Relaxed structures from a DFT study of an O vacancy near the interface of amorphous HfO2 on amorphous InGaZn4O7

They can include metastable forms and reference structures, such as a clean host or a free molecule. Learned potentials proposed many of the starting structures, and made any amorphous part.

A reaction's end (Ga11H2Hf40In11O156Zn44, charge +2), relaxed in r2SCAN:
264
Lattice="11 0 0 0 11 0 0 0 26.5684" pbc="T T T"
O 4.382 8.614 0.106
O 10.934 7.132 0.544
O 2.951 6.463 0.635
In 1.494 2.527 0.861
O 6.755 8.982 0.923
O 9.705 9.511 0.879
Zn 7.335 7.13 1.13
Zn 0.131 10.81 1.073
O 6.173 5.57 1.318
O 1.876 9.989 1.349
Zn 2.861 8.372 1.426
Zn 5.892 1.81 1.456
O 1.265 4.487 1.472
O 5.173 10.991 1.53
In 7.974 10.522 1.597
O 10.864 1.587 2.028
Zn 4.414 6.012 1.964
Zn 3.319 0.059 2.138
Zn 10.162 7.931 2.184
O 7.794 1.456 2.311
O 2.634 1.86 2.482
Zn 5.532 9.152 2.529
O 5.393 3.27 2.588
O 8.903 4.135 2.668
Zn 6.931 4.381 2.695
Ga 9.298 2.37 2.774
O 8.421 7.264 2.792
O 4.224 7.809 2.851
Zn 1.466 5.178 3.224
O 3.446 5.429 3.611
O 0.112 6.513 3.647
O 7.048 9.959 3.588
Zn 0.984 1.847 3.723
In 3.737 3.22 3.753
O 10.27 9.178 3.906
O 3.992 10.565 3.988
In 9.054 5.709 4.12
Zn 5.785 0.236 4.384
O 1.721 3.53 4.442
O 9.959 1.876 4.512
Zn 8.21 8.685 4.454
O 7.103 4.876 4.623
Ga 3.634 7.061 4.583
O 2.196 8.35 4.57
Zn 10.145 10.942 4.712
Ga 0.408 7.956 4.768
O 5.034 2.053 5.034
O 1.286 0.299 5.083
Ga 2.748 10.028 5.164
Zn 6.377 3.354 5.461
O 8.278 7.195 5.678
O 5.059 7.385 5.703
Zn 1.054 4.682 5.926
O 10.059 4.952 5.862
Zn 9.571 3.06 6.1
Zn 6.532 6.139 6.079
O 8.906 10.391 6.103
O 2.38 6.083 6.29
O 6.014 10.832 6.389
Ga 1.203 1.337 6.639
O 0.1 7.93 6.575
O 7.776 2.413 6.734
Zn 4.689 1.297 6.772
Zn 5.373 8.973 6.758
Ga 7.695 0.496 6.927
O 0.466 2.974 6.926
O 5.373 4.502 6.875
O 3.306 9.487 6.88
In 9.482 6.557 7.317
O 2.871 1.126 7.412
Zn 10.194 9.548 7.353
Zn 3.726 5.283 7.46
Zn 2.01 7.647 7.545
O 0.159 0.246 7.707
O 7.656 5.509 7.986
In 6.616 3.635 8.398
O 6.36 8.335 8.387
O 5.257 2.01 8.51
Ga 2.683 10.441 8.462
O 7.724 0.254 8.743
Zn 0.66 3.868 8.71
O 10.708 5.559 8.729
O 9.428 8.368 8.757
O 2.625 4.127 8.879
O 3.549 6.885 8.855
O 1.522 9.04 8.873
Zn 3.337 2.339 9.196
Ga 0.259 0.896 9.431
Zn 4.659 8.353 9.491
Zn 5.773 0.524 9.613
In 6.746 6.441 9.602
O 4.221 10.243 9.595
O 2.059 0.758 9.84
O 10.673 2.566 9.789
In 7.738 9.335 9.789
O 5.38 4.862 10.047
In 10.978 8.91 10.3
Zn 8.306 1.335 10.389
O 7.395 3.091 10.407
In 3.337 5.488 10.421
O 10.129 10.845 10.379
Ga 10.284 5.904 10.452
O 8.435 6.088 10.901
O 6.086 7.939 10.922
O 4.094 2.065 11.044
O 0.543 7.078 11.115
O 6.933 10.981 11.101
Zn 5.595 3.31 11.343
O 8.946 8.845 11.493
In 3.336 10.972 11.516
Zn 8.465 4.212 11.605
Zn 10.803 2.599 11.734
O 10.449 4.525 11.7
O 1.603 9.776 11.938
O 2.334 4.566 12.039
O 3.738 6.839 12.14
Zn 2.114 7.951 12.172
Zn 9.408 10.6 12.224
O 9.114 1.574 12.275
Zn 2.762 2.644 12.373
Zn 8.277 7.375 12.504
Ga 5.169 7.93 12.607
O 4.716 9.722 12.569
O 1.033 1.782 12.945
Zn 0.707 5.443 12.925
Zn 6.326 10.84 12.931
O 5.151 3.986 13.169
O 3.732 0.917 13.49
O 6.569 6.999 13.549
O 8.264 4.069 13.57
Zn 3.51 5.139 13.596
Zn 1.033 10.825 13.676
O 6.549 1.647 13.824
Ga 8.308 2.208 13.832
Zn 6.531 5.076 13.812
O 1.409 7.11 13.766
O 9.506 6.694 13.879
O 10.194 9.938 13.866
Zn 10.779 8.112 14.303
O 7.133 9.641 14.286
O 2.945 3.204 14.356
O 0.075 4.315 14.552
Zn 3.997 10.264 14.594
Hf 4.787 2.278 14.708
O 4.465 8.243 14.712
Hf 1.147 2.644 14.933
O 2.109 9.684 14.916
O 9.324 1.422 15.168
Hf 9.468 5.253 15.221
O 3.13 5.746 15.433
Hf 8.775 10.28 15.377
Hf 2.528 7.675 15.466
Hf 6.459 8.051 15.509
O 0.958 0.833 15.61
H 7.541 4.189 15.742
O 7.294 5.151 15.713
H 8.863 3.492 15.918
O 4.737 0.751 16.058
O 8.404 8.244 16.107
O 4.95 3.727 16.166
O 0.596 7.772 16.162
O 7.55 0.431 16.529
O 10.253 9.881 16.624
O 1.777 3.282 16.768
O 5.549 6.736 16.946
O 5.806 9.267 16.944
Hf 1.304 10.28 16.906
Hf 3.299 4.589 17.11
O 9.691 5.928 17.076
Hf 8.823 1.994 17.234
O 2.889 8.823 17.198
Hf 10.098 7.941 17.517
Hf 5.848 0.227 17.653
Hf 6.439 4.963 17.695
O 7.393 3.214 17.896
O 2.01 0.69 18.082
O 10.258 3.45 18.065
O 2.973 6.289 18.239
Hf 4.498 8.048 18.16
O 10.248 0.949 18.268
Hf 0.947 2.288 18.501
O 4.798 4.428 18.617
O 0.383 9.297 18.666
O 7.627 0.658 18.927
O 7.694 5.978 18.876
O 8.719 8.745 18.903
O 4.793 9.971 18.964
O 0.15 6.688 19.14
O 5.155 1.602 19.235
O 2.318 3.83 19.152
Hf 9.58 5.081 19.17
Hf 9.354 10.645 19.621
O 5.604 7.471 19.803
Hf 1.806 5.705 20.021
Hf 4.16 3.274 20.165
Hf 7.673 7.707 20.309
O 8.662 3.614 20.354
Hf 1.124 8.891 20.442
O 0.698 1.998 20.501
Hf 7.228 2.039 20.511
Hf 4.389 0.023 20.578
O 2.715 7.578 20.593
O 2.43 10.389 20.595
O 10.971 4.649 20.688
O 9.027 1.152 20.934
O 9.004 6.429 20.965
O 5.897 3.534 21.1
O 10.889 10.416 21.056
O 3.383 1.708 21.249
O 3.474 4.984 21.209
O 8.351 9.564 21.278
O 6.198 0.521 21.439
Hf 10.122 2.782 21.541
Hf 4.669 7.413 21.669
Hf 1.613 0.773 21.923
O 4.714 9.482 21.879
O 10.963 8.037 22.041
O 6.702 8.007 22.152
O 1.349 5.952 22.31
Hf 10.181 5.941 22.519
O 5.7 5.924 22.603
O 7.69 2.533 22.657
Hf 6.603 10.032 22.751
O 1.624 3.184 22.896
Hf 9.896 9.926 22.868
O 10.831 1.173 22.958
Hf 6.47 4.129 23.034
O 1.623 9.758 23.018
Hf 2.826 4.638 23.141
O 10.231 3.975 23.177
O 3.549 7.353 23.353
O 8.224 5.511 23.467
Hf 1.519 7.73 23.471
O 4.549 3.51 23.623
O 8.272 10.923 23.564
O 2.371 0.998 23.842
O 8.822 8.311 23.774
Hf 7.098 7.114 24.118
O 5.699 0.614 24.237
Hf 0.479 2.468 24.535
O 10.912 6.758 24.461
O 6.049 8.918 24.504
Hf 7.702 1.525 24.669
O 2.399 5.717 24.818
O 10.767 9.717 24.754
Hf 4.052 1.905 24.882
Zn 9.098 4.171 24.911
O 7.152 3.595 24.992
O 9.502 2.12 25.101
Hf 1.839 10.439 25.074
O 5.583 6.106 25.223
O 2.113 8.412 25.298
Hf 3.892 7.158 25.456
O 2.364 2.973 25.564
O 10.942 4.148 25.713
Hf 9.831 8.14 25.658
O 3.658 0.063 25.814
O 8.166 7.048 25.916
O 0.793 0.922 26.062
Hf 5.545 10.198 26.088
O 7.276 0.395 26.317
Zn 5.896 4.419 26.303
O 5.092 2.625 26.402
Hf 1.071 5.656 26.413

A reaction's end (Ga11H2Hf40In11O156Zn44, charge +2), relaxed in r2SCAN:
264
Lattice="11 0 0 0 11 0 0 0 26.5684" pbc="T T T"
O 4.388 8.588 0.102
O 10.941 7.105 0.541
O 2.956 6.439 0.628
In 1.495 2.503 0.86
O 6.756 8.959 0.932
O 9.711 9.485 0.878
Zn 7.336 7.107 1.133
Zn 0.136 10.789 1.062
O 6.173 5.549 1.321
Zn 2.866 8.354 1.424
O 1.879 9.969 1.359
Zn 5.893 1.791 1.472
O 1.264 4.467 1.468
O 5.175 10.971 1.524
In 7.982 10.497 1.604
O 10.861 1.569 2.021
Zn 4.418 6.002 1.97
Zn 3.32 0.043 2.141
Zn 10.169 7.913 2.184
O 7.799 1.439 2.3
O 2.632 1.845 2.486
Zn 5.529 9.138 2.541
O 5.389 3.254 2.593
O 8.898 4.126 2.675
Zn 6.925 4.367 2.705
Ga 9.297 2.362 2.77
O 8.423 7.258 2.791
O 4.217 7.798 2.854
Zn 1.459 5.173 3.215
O 3.438 5.421 3.609
O 0.111 6.519 3.644
O 7.041 9.957 3.593
Zn 0.979 1.841 3.721
In 3.729 3.215 3.756
O 10.257 9.183 3.911
O 3.992 10.564 3.994
In 9.046 5.709 4.124
Zn 5.78 0.239 4.397
O 1.711 3.528 4.439
O 9.955 1.882 4.511
Zn 8.209 8.688 4.454
O 7.094 4.883 4.627
Ga 3.611 7.051 4.597
O 2.187 8.362 4.567
Zn 10.136 10.947 4.72
Ga 0.401 7.963 4.769
O 5.027 2.061 5.044
O 1.278 0.306 5.092
Ga 2.74 10.036 5.168
Zn 6.367 3.366 5.475
O 8.273 7.202 5.677
O 5.048 7.394 5.7
Zn 1.051 4.694 5.918
O 10.055 4.968 5.866
Zn 9.565 3.074 6.101
Zn 6.524 6.151 6.082
O 8.896 10.41 6.114
O 2.38 6.104 6.264
O 6.005 10.852 6.4
Ga 1.194 1.359 6.641
O 0.097 7.948 6.579
O 7.769 2.434 6.742
Zn 5.359 8.988 6.747
Zn 4.683 1.32 6.788
Ga 7.688 0.518 6.938
O 0.46 2.998 6.93
O 5.359 4.513 6.878
O 3.289 9.498 6.888
In 9.47 6.58 7.322
O 2.861 1.143 7.411
Zn 10.197 9.574 7.357
Zn 3.716 5.309 7.456
Zn 2.004 7.681 7.543
O 0.134 0.289 7.715
O 7.634 5.536 7.982
In 6.6 3.665 8.416
O 6.341 8.36 8.37
O 5.236 2.041 8.53
Ga 2.665 10.471 8.469
Zn 0.64 3.908 8.71
O 10.677 5.586 8.745
O 7.701 0.296 8.757
O 3.522 6.916 8.837
O 9.406 8.405 8.753
O 2.607 4.158 8.873
O 1.493 9.08 8.875
Zn 3.314 2.37 9.21
Ga 0.245 0.949 9.438
Zn 4.639 8.38 9.476
Zn 5.755 0.55 9.624
In 6.722 6.474 9.597
O 4.203 10.27 9.603
O 2.045 0.794 9.84
O 10.673 2.619 9.813
In 7.713 9.373 9.78
O 5.351 4.897 10.035
In 10.941 8.955 10.299
Zn 8.269 1.38 10.425
O 7.376 3.143 10.446
In 3.302 5.519 10.414
O 10.113 10.909 10.391
Ga 10.252 5.94 10.47
O 8.401 6.133 10.898
O 6.084 8.003 10.9
O 6.908 0.017 11.115
O 4.046 2.113 11.072
O 0.525 7.121 11.095
Zn 5.563 3.353 11.346
In 3.327 0.011 11.524
O 8.931 8.915 11.482
Zn 8.403 4.29 11.687
O 10.391 4.579 11.739
Zn 10.755 2.659 11.758
O 2.285 4.617 12.048
O 1.587 9.833 11.957
O 3.726 6.887 12.078
Zn 2.115 7.999 12.109
Zn 9.408 10.66 12.229
O 9.077 1.628 12.324
Zn 2.702 2.69 12.394
Zn 8.189 7.461 12.471
Ga 5.158 7.954 12.59
O 4.7 9.75 12.588
O 0.973 1.865 13.002
Zn 0.649 5.51 12.965
Zn 6.365 10.79 12.956
O 5.115 3.987 13.17
O 3.664 0.928 13.516
O 6.512 6.976 13.475
Zn 3.476 5.155 13.585
O 8.213 4.128 13.674
O 9.597 6.868 13.718
O 1.46 7.177 13.731
Zn 1.062 10.935 13.708
O 6.516 1.624 13.831
Ga 8.252 2.248 13.873
O 10.205 10.049 13.88
Zn 6.439 5.028 14.009
Zn 10.879 8.243 14.228
O 7.142 9.52 14.258
O 2.893 3.232 14.38
O 10.942 4.422 14.609
Zn 4.012 10.25 14.581
Hf 4.751 2.279 14.688
O 4.478 8.238 14.722
Hf 1.065 2.76 14.985
O 2.09 9.749 14.953
Hf 9.339 5.563 15.145
O 9.278 1.642 15.291
O 3.092 5.77 15.413
Hf 8.75 10.14 15.371
Hf 2.537 7.708 15.453
Hf 6.465 7.823 15.522
O 0.92 0.938 15.679
O 7.296 5.696 15.668
H 9.245 3.572 15.789
O 4.765 0.747 16.065
O 5.021 3.82 16.051
O 0.581 7.73 16.11
O 8.47 8.183 16.055
H 8.756 3.887 16.271
O 7.578 0.308 16.498
O 10.271 9.869 16.633
O 1.807 3.351 16.797
Hf 1.3 10.338 16.927
O 5.338 6.674 16.959
O 5.866 9.148 16.973
Hf 3.336 4.652 17.095
O 9.709 5.913 17.086
O 2.86 8.827 17.207
Hf 8.839 1.814 17.35
Hf 6.474 4.932 17.488
Hf 10.171 7.909 17.538
Hf 5.87 0.132 17.609
O 7.482 3.229 17.655
O 10.259 3.369 18.035
O 2.078 0.716 18.1
Hf 4.449 8.024 18.188
O 10.342 0.86 18.344
O 2.944 6.269 18.279
Hf 0.984 2.297 18.508
O 4.859 4.358 18.532
O 0.416 9.272 18.692
O 7.665 5.929 18.801
O 7.704 0.683 18.865
O 8.729 8.704 18.882
O 4.785 9.964 18.95
Hf 9.552 5.036 19.123
O 0.155 6.654 19.133
O 2.336 3.814 19.195
O 5.255 1.572 19.256
Hf 9.398 10.566 19.656
O 5.603 7.45 19.805
Hf 1.799 5.671 20.039
Hf 4.209 3.275 20.118
O 8.65 3.519 20.26
Hf 7.665 7.652 20.267
O 0.693 1.999 20.513
Hf 7.217 1.98 20.541
Hf 1.163 8.876 20.472
Hf 4.415 0.006 20.576
O 2.735 7.56 20.593
O 2.454 10.383 20.61
O 10.931 4.622 20.68
O 8.977 6.353 20.925
O 9.019 1.076 20.952
O 5.92 3.506 21.112
O 10.912 10.393 21.072
O 3.407 1.707 21.202
O 3.526 4.986 21.196
O 8.368 9.501 21.269
O 6.222 0.464 21.459
Hf 10.085 2.735 21.535
Hf 4.683 7.368 21.669
Hf 1.634 0.786 21.909
O 4.737 9.444 21.868
O 10.961 7.989 22.03
O 6.721 7.946 22.14
O 1.363 5.912 22.285
Hf 10.187 5.896 22.475
O 7.746 2.522 22.638
O 5.705 5.886 22.636
Hf 6.63 9.96 22.753
O 1.675 3.157 22.904
Hf 9.916 9.895 22.881
O 10.854 1.156 22.958
Hf 6.487 4.096 23.036
O 1.607 9.71 23.005
Hf 2.872 4.618 23.128
O 10.254 3.939 23.161
O 3.553 7.317 23.349
O 8.245 5.482 23.454
Hf 1.52 7.683 23.471
O 8.287 10.899 23.548
O 4.572 3.474 23.629
O 2.41 0.953 23.82
O 8.812 8.302 23.784
Hf 7.107 7.072 24.123
O 5.715 0.586 24.247
Hf 0.497 2.451 24.528
O 10.912 6.727 24.45
O 6.053 8.877 24.501
Hf 7.719 1.484 24.676
O 2.406 5.684 24.805
O 10.772 9.69 24.761
Hf 4.068 1.873 24.887
Zn 9.115 4.141 24.898
O 7.169 3.56 24.987
O 9.517 2.092 25.094
Hf 1.851 10.409 25.056
O 5.592 6.076 25.236
O 2.119 8.383 25.29
Hf 3.9 7.131 25.454
O 2.378 2.933 25.571
O 10.954 4.121 25.705
Hf 9.835 8.108 25.659
O 3.664 0.03 25.812
O 8.174 7.01 25.919
O 0.806 0.891 26.047
Hf 5.554 10.169 26.091
O 7.303 0.348 26.311
Zn 5.91 4.389 26.307
O 5.114 2.594 26.404
Hf 1.08 5.633 26.407

A reaction's end (Ga11H2Hf40In11O156Zn44, charge +2), relaxed in r2SCAN:
264
Lattice="11 0 0 0 11 0 0 0 26.5684" pbc="T T T"
O 4.348 8.548 0.201
O 10.922 7.085 0.532
O 2.941 6.423 0.644
O 9.703 9.462 0.839
In 1.44 2.469 0.882
O 6.713 8.944 0.981
Zn 7.325 7.097 1.098
Zn 0.156 10.737 1.058
O 6.161 5.535 1.295
Zn 5.889 1.768 1.486
O 1.246 4.441 1.475
Zn 2.821 8.299 1.488
O 1.822 9.897 1.565
In 7.982 10.467 1.584
O 5.13 10.96 1.566
O 10.841 1.521 2.026
Zn 4.409 5.981 1.973
Zn 3.283 0.001 2.212
Zn 10.164 7.904 2.169
O 7.793 1.406 2.276
O 2.613 1.817 2.493
O 5.401 3.231 2.614
O 8.898 4.097 2.648
Zn 5.513 9.102 2.604
Zn 6.925 4.365 2.681
Ga 9.284 2.331 2.763
O 8.419 7.225 2.761
O 4.214 7.75 2.901
Zn 1.458 5.143 3.218
O 3.435 5.372 3.604
O 0.112 6.497 3.634
O 7.044 9.942 3.604
Zn 0.965 1.8 3.734
In 3.721 3.181 3.749
O 10.239 9.154 3.906
O 4.003 10.52 4.043
In 9.061 5.678 4.1
Zn 5.788 0.225 4.409
O 1.701 3.489 4.437
Zn 8.205 8.645 4.426
O 9.937 1.852 4.504
O 7.113 4.85 4.609
Ga 3.596 6.993 4.619
O 2.184 8.327 4.591
Zn 10.119 10.918 4.713
Ga 0.396 7.942 4.758
O 5.018 2.026 5.046
O 1.266 0.265 5.105
Ga 2.732 9.997 5.197
Zn 6.367 3.332 5.436
O 8.299 7.17 5.652
O 5.051 7.336 5.707
Zn 1.052 4.646 5.909
O 10.064 4.931 5.85
Zn 9.558 3.04 6.095
Zn 6.55 6.114 6.065
O 8.901 10.395 6.129
O 2.386 6.061 6.225
O 6.004 10.828 6.412
O 0.11 7.924 6.576
Ga 1.189 1.311 6.659
O 7.762 2.396 6.738
Zn 5.377 8.957 6.695
Zn 4.672 1.296 6.797
O 0.447 2.951 6.924
O 5.374 4.455 6.852
O 3.287 9.446 6.916
Ga 7.686 0.485 6.957
In 9.497 6.539 7.302
Zn 10.196 9.546 7.349
O 2.857 1.086 7.42
Zn 3.734 5.26 7.394
Zn 2.012 7.662 7.518
O 0.151 0.238 7.745
O 7.666 5.474 7.916
O 6.366 8.317 8.306
In 6.609 3.602 8.384
Ga 2.667 10.43 8.503
O 5.214 1.996 8.554
Zn 0.641 3.869 8.697
O 10.713 5.571 8.745
O 9.397 8.364 8.731
O 7.692 0.266 8.781
O 2.618 4.094 8.82
O 3.53 6.871 8.753
O 1.512 9.026 8.913
Zn 3.308 2.319 9.256
Zn 4.647 8.334 9.356
Ga 0.264 0.909 9.468
In 6.767 6.422 9.516
Zn 5.753 0.507 9.634
O 4.21 10.208 9.649
O 10.717 2.588 9.828
In 7.718 9.34 9.771
O 2.067 0.75 9.864
O 5.363 4.88 9.985
In 3.287 5.48 10.316
In 10.907 8.895 10.268
O 7.388 3.106 10.385
O 10.132 10.851 10.394
Zn 8.242 1.34 10.488
Ga 10.286 5.906 10.478
O 6.155 7.981 10.79
O 8.418 6.121 10.858
O 4.044 2.067 11.145
O 0.543 7.115 11.116
O 6.87 10.963 11.149
Zn 5.604 3.336 11.312
O 8.92 8.877 11.481
In 3.372 10.99 11.579
Zn 8.391 4.285 11.659
Zn 10.778 2.664 11.77
O 10.412 4.575 11.755
O 3.751 6.905 11.933
O 2.296 4.622 11.988
Zn 2.143 8.025 12.138
O 1.647 9.88 12.091
Zn 9.409 10.617 12.229
O 9.132 1.582 12.328
Ga 5.253 7.879 12.385
Zn 2.747 2.757 12.475
Zn 8.229 7.387 12.494
O 4.7 9.592 12.719
O 1.026 1.956 13.047
Zn 0.637 5.566 13.007
Zn 6.387 10.728 13.021
O 5.128 3.951 13.09
Zn 3.634 5.271 13.301
O 8.107 4.067 13.532
O 6.407 6.962 13.512
O 3.744 0.797 13.627
O 9.648 6.93 13.702
O 6.623 1.549 13.845
O 1.521 7.217 13.76
Zn 1.097 10.977 13.82
Ga 8.342 2.28 13.882
O 10.199 10.117 13.908
Zn 10.987 8.336 14.121
Zn 6.475 4.919 14.16
O 7.239 9.46 14.261
Hf 4.843 2.246 14.633
O 2.946 3.195 14.574
Zn 3.841 10.047 14.564
O 0.01 4.626 14.691
Hf 0.982 2.835 15.008
O 3.287 5.834 15.049
O 1.933 9.62 15.111
O 9.558 2.102 15.304
O 4.375 8.371 15.43
Hf 8.829 10.007 15.429
Hf 9.643 5.976 15.453
Hf 6.582 7.794 15.512
O 1.022 0.979 15.655
O 7.494 5.783 15.676
Hf 2.396 7.566 15.707
H 9.299 3.909 15.751
O 5.307 3.98 15.831
O 0.29 7.259 16.033
O 8.6 8.073 16.038
O 4.975 1.079 16.228
H 8.943 4.252 16.324
O 7.838 0.459 16.377
O 10.46 9.71 16.563
Hf 3.411 4.652 16.658
O 1.726 3.521 16.817
O 5.614 6.772 17.008
O 6.201 9.293 16.976
Hf 1.312 10.544 17.08
Hf 8.995 1.975 17.319
Hf 6.475 4.988 17.442
O 3.006 6.472 17.441
O 2.607 8.963 17.464
Hf 6.096 0.256 17.59
O 9.633 6.034 17.558
Hf 10.311 7.969 17.752
O 7.716 3.461 17.863
Hf 4.529 8.278 17.865
O 10.475 0.907 18.175
O 2.204 0.961 18.156
O 10.258 3.432 18.204
O 4.729 4.354 18.312
Hf 1.043 2.483 18.567
O 4.765 10.157 18.73
O 7.816 0.79 18.813
O 8.687 8.749 18.762
O 0.251 9.558 18.827
O 7.398 5.938 18.997
O 5.361 1.669 19.262
O 2.261 3.962 19.345
Hf 9.195 4.938 19.272
O 0.524 7.085 19.321
Hf 9.493 10.602 19.631
O 5.479 7.701 19.697
Hf 4.208 3.354 20.03
Hf 7.589 7.752 20.198
Hf 1.651 5.662 20.308
Hf 4.352 0.05 20.428
O 0.679 2.042 20.54
O 8.518 3.535 20.542
Hf 1.162 8.826 20.469
O 2.434 10.399 20.509
Hf 7.166 1.944 20.572
O 10.799 4.741 20.685
O 2.712 7.502 20.712
O 8.932 6.459 20.906
O 9.037 1.091 20.951
O 3.381 1.748 21.087
O 5.871 3.513 21.119
O 8.557 9.43 21.116
O 3.56 5.049 21.228
O 10.963 10.413 21.166
O 6.172 0.383 21.381
Hf 10.106 2.733 21.592
Hf 4.638 7.383 21.575
O 4.56 9.491 21.826
Hf 1.629 0.76 21.867
O 0 7.976 22.057
O 6.663 8.116 22.119
O 1.312 5.854 22.364
O 5.788 5.927 22.533
Hf 10.057 5.997 22.567
O 7.557 2.376 22.715
Hf 9.775 9.789 22.785
O 10.867 1.223 22.946
Hf 6.246 10.059 22.892
O 1.702 3.22 22.953
Hf 6.467 4.083 23.048
O 1.759 9.672 22.981
O 10.222 3.971 23.189
Hf 2.934 4.653 23.164
O 3.577 7.223 23.336
O 8.186 5.424 23.479
Hf 1.561 7.675 23.468
O 8.127 10.721 23.538
O 8.906 8.037 23.625
O 4.581 3.471 23.685
O 2.389 0.976 23.793
Hf 7.045 7.079 24.013
O 5.603 0.52 24.257
Hf 0.513 2.452 24.523
O 10.961 6.682 24.5
O 5.865 8.783 24.568
Hf 7.717 1.424 24.66
O 10.752 9.616 24.657
Hf 4.006 1.876 24.938
Zn 9.102 4.073 24.929
O 2.444 5.668 24.856
O 7.181 3.503 25.017
Hf 1.818 10.392 24.973
O 9.508 2.011 25.054
O 5.579 6.003 25.161
O 2.155 8.387 25.283
Hf 3.93 7.131 25.463
O 2.358 2.914 25.62
Hf 9.84 8.06 25.626
O 10.93 4.074 25.743
O 3.592 0.009 25.839
O 8.106 7.102 25.859
O 0.793 0.846 26.035
Hf 5.468 10.135 26.189
O 7.237 0.3 26.298
Zn 5.911 4.359 26.291
O 5.104 2.561 26.423
Hf 1.077 5.608 26.409
